Relaxed structures: KCaClBr2

Films of KCaClBr2 were cut with (100) or (110) faces. Each has the bulk's composition, and bare surfaces. Indices refer to the conventional cell of the ordered crystal (Cmcm). The in-plane lattice was held at the bulk's, and all atoms relaxed.

The (100) surface of KCaClBr2 (Cmcm), 8.4 Å film, relaxed in HSE06:
40
Lattice="10.2679 0 0 0 14.2906 0 0 0 19.3168" pbc="T T F"
Cl 7.701 6.903 5.921
Cl 2.567 7.387 5.921
Br 5.568 2.082 6.449
Br 9.834 2.082 6.449
Br 0.434 12.209 6.449
Br 4.7 12.209 6.449
K 2.567 3.095 6.679
K 7.701 11.196 6.679
Ca 0 7.145 6.816
Ca 5.134 7.145 6.816
Ca 0 0 8.276
Ca 5.134 0 8.276
K 7.701 3.651 8.322
K 2.567 10.64 8.322
Br 0.517 5.202 8.665
Br 4.617 5.202 8.665
Br 5.651 9.088 8.665
Br 9.751 9.088 8.665
Cl 2.567 0.852 8.781
Cl 7.701 13.438 8.781
Cl 7.701 6.293 10.536
Cl 2.567 7.998 10.536
Br 5.651 1.943 10.652
Br 9.751 1.943 10.652
Br 0.517 12.348 10.652
Br 4.617 12.348 10.652
K 2.567 3.494 10.995
Ca 0 7.145 11.041
Ca 5.134 7.145 11.041
K 7.701 10.796 10.995
Ca 0 0 12.501
Ca 5.134 0 12.501
K 7.701 4.05 12.638
K 2.567 10.24 12.638
Br 0.434 5.064 12.868
Br 4.7 5.064 12.868
Br 5.568 9.227 12.868
Br 9.834 9.227 12.868
Cl 2.567 0.242 13.396
Cl 7.701 14.049 13.396

The (100) surface of KCaClBr2 (Cmcm), 8.4 Å film, relaxed in PBEsol:
40
Lattice="10.1253 0 0 0 13.9522 0 0 0 19.3168" pbc="T T F"
Cl 7.594 6.735 5.989
Cl 2.531 7.217 5.989
Br 5.501 2.053 6.493
Br 9.686 2.053 6.493
Br 0.439 11.899 6.493
Br 4.624 11.899 6.493
K 2.531 3.047 6.722
K 7.594 10.905 6.722
Ca 0 6.976 6.87
Ca 5.063 6.976 6.87
Ca 0 0 8.305
Ca 5.063 0 8.305
K 7.594 3.596 8.353
K 2.531 10.356 8.353
Br 0.534 5.056 8.701
Br 4.528 5.056 8.701
Br 5.597 8.896 8.701
Br 9.591 8.896 8.701
Cl 2.531 0.86 8.827
Cl 7.594 13.092 8.827
Cl 7.594 6.116 10.489
Cl 2.531 7.836 10.489
Br 5.597 1.92 10.615
Br 9.591 1.92 10.615
Br 0.534 12.033 10.615
Br 4.528 12.033 10.615
K 2.531 3.38 10.963
Ca 0 6.976 11.011
Ca 5.063 6.976 11.011
K 7.594 10.572 10.963
Ca 0 0 12.447
Ca 5.063 0 12.447
K 7.594 3.929 12.595
K 2.531 10.023 12.595
Br 0.439 4.923 12.824
Br 4.624 4.923 12.824
Br 5.501 9.029 12.824
Br 9.686 9.029 12.824
Cl 2.531 0.241 13.328
Cl 7.594 13.711 13.328

The (100) surface of KCaClBr2 (Cmcm), 8.4 Å film, relaxed in r2SCAN:
40
Lattice="10.2298 0 0 0 14.0957 0 0 0 19.3168" pbc="T T F"
Cl 7.672 6.736 5.998
Cl 2.557 7.36 5.998
Br 5.562 2.074 6.452
Br 9.783 2.074 6.452
Br 0.447 12.021 6.452
Br 4.668 12.021 6.452
K 2.557 3.089 6.689
K 7.672 11.007 6.689
Ca 0 7.048 6.854
Ca 5.115 7.048 6.854
Ca 0 0 8.277
Ca 5.115 0 8.277
K 7.672 3.652 8.337
K 2.557 10.444 8.337
Br 0.551 5.115 8.698
Br 4.564 5.115 8.698
Br 5.666 8.981 8.698
Br 9.679 8.981 8.698
Cl 2.557 0.867 8.794
Cl 7.672 13.228 8.794
Cl 7.672 6.18 10.523
Cl 2.557 7.915 10.523
Br 5.666 1.933 10.619
Br 9.679 1.933 10.619
Br 0.551 12.162 10.619
Br 4.564 12.162 10.619
K 2.557 3.396 10.98
Ca 0 7.048 11.04
Ca 5.115 7.048 11.04
K 7.672 10.7 10.98
Ca 0 0 12.463
Ca 5.115 0 12.463
K 7.672 3.959 12.628
K 2.557 10.136 12.628
Br 0.447 4.974 12.865
Br 4.668 4.974 12.865
Br 5.562 9.122 12.865
Br 9.783 9.122 12.865
Cl 2.557 0.312 13.318
Cl 7.672 13.784 13.318

The (110) surface of KCaClBr2 (Cmcm), 12.1 Å film, relaxed in HSE06:
30
Lattice="10.2679 0 0 0 7.4595 0 0 0 24.003" pbc="T T F"
Br 5.521 1.126 6.444
Br 9.881 1.126 6.444
K 2.567 2.253 6.888
Cl 7.701 5.363 7.437
Ca 5.265 6.339 8.035
Ca 10.137 6.339 8.035
Cl 2.567 6.839 8.09
K 7.701 2.485 8.589
Br 0.555 3.819 9.356
Br 4.579 3.819 9.356
Br 5.724 0.003 10.596
Br 9.678 0.003 10.596
K 2.567 1.237 10.917
Cl 7.701 4.053 11.652
Ca 0 4.968 12.002
Ca 5.134 4.968 12.002
Cl 2.567 5.884 12.351
K 7.701 1.239 13.086
Br 0.59 2.473 13.407
Br 4.544 2.473 13.407
Br 5.689 6.117 14.647
Br 9.713 6.117 14.647
K 2.567 7.451 15.414
Cl 7.701 3.097 15.913
Ca 0.131 3.598 15.968
Ca 5.003 3.598 15.968
Cl 2.567 4.573 16.566
K 7.701 0.224 17.115
Br 0.387 1.35 17.559
Br 4.747 1.35 17.559

The (110) surface of KCaClBr2 (Cmcm), 12.1 Å film, relaxed in PBEsol:
30
Lattice="10.1253 0 0 0 7.2869 0 0 0 24.003" pbc="T T F"
Br 5.461 1.139 6.542
Br 9.727 1.139 6.542
K 2.531 2.229 6.977
Cl 7.594 5.214 7.503
Ca 5.196 6.191 8.098
Ca 9.992 6.191 8.098
Cl 2.531 6.684 8.165
K 7.594 2.405 8.712
Br 0.564 3.703 9.407
Br 4.499 3.703 9.407
Br 5.657 0.034 10.621
Br 9.531 0.034 10.621
K 2.531 1.225 10.905
Cl 7.594 3.943 11.648
Ca 0 4.853 12.002
Ca 5.063 4.853 12.002
Cl 2.531 5.763 12.355
K 7.594 1.194 13.098
Br 0.594 2.386 13.382
Br 4.468 2.386 13.382
Br 5.626 6.004 14.596
Br 9.562 6.004 14.596
K 2.531 0.014 15.291
Cl 7.594 3.022 15.838
Ca 0.134 3.515 15.905
Ca 4.929 3.515 15.905
Cl 2.531 4.493 16.5
K 7.594 0.191 17.026
Br 0.398 1.28 17.461
Br 4.665 1.28 17.461

The (110) surface of KCaClBr2 (Cmcm), 12.1 Å film, relaxed in r2SCAN:
30
Lattice="10.2298 0 0 0 7.3615 0 0 0 24.003" pbc="T T F"
Br 5.519 1.14 6.481
Br 9.826 1.14 6.481
K 2.557 2.263 6.931
Cl 7.672 5.261 7.494
Ca 5.245 6.252 8.054
Ca 10.099 6.252 8.054
Cl 2.557 6.766 8.143
K 7.672 2.411 8.694
Br 0.57 3.74 9.382
Br 4.545 3.74 9.382
Br 5.717 0.027 10.601
Br 9.628 0.027 10.601
K 2.557 1.253 10.897
Cl 7.672 3.983 11.655
Ca 0 4.903 12.002
Ca 5.115 4.903 12.002
Cl 2.557 5.823 12.348
K 7.672 1.191 13.106
Br 0.602 2.417 13.402
Br 4.513 2.417 13.402
Br 5.685 6.066 14.621
Br 9.66 6.066 14.621
K 2.557 0.033 15.309
Cl 7.672 3.04 15.86
Ca 0.131 3.554 15.949
Ca 4.984 3.554 15.949
Cl 2.557 4.545 16.509
K 7.672 0.181 17.072
Br 0.404 1.304 17.522
Br 4.711 1.304 17.522
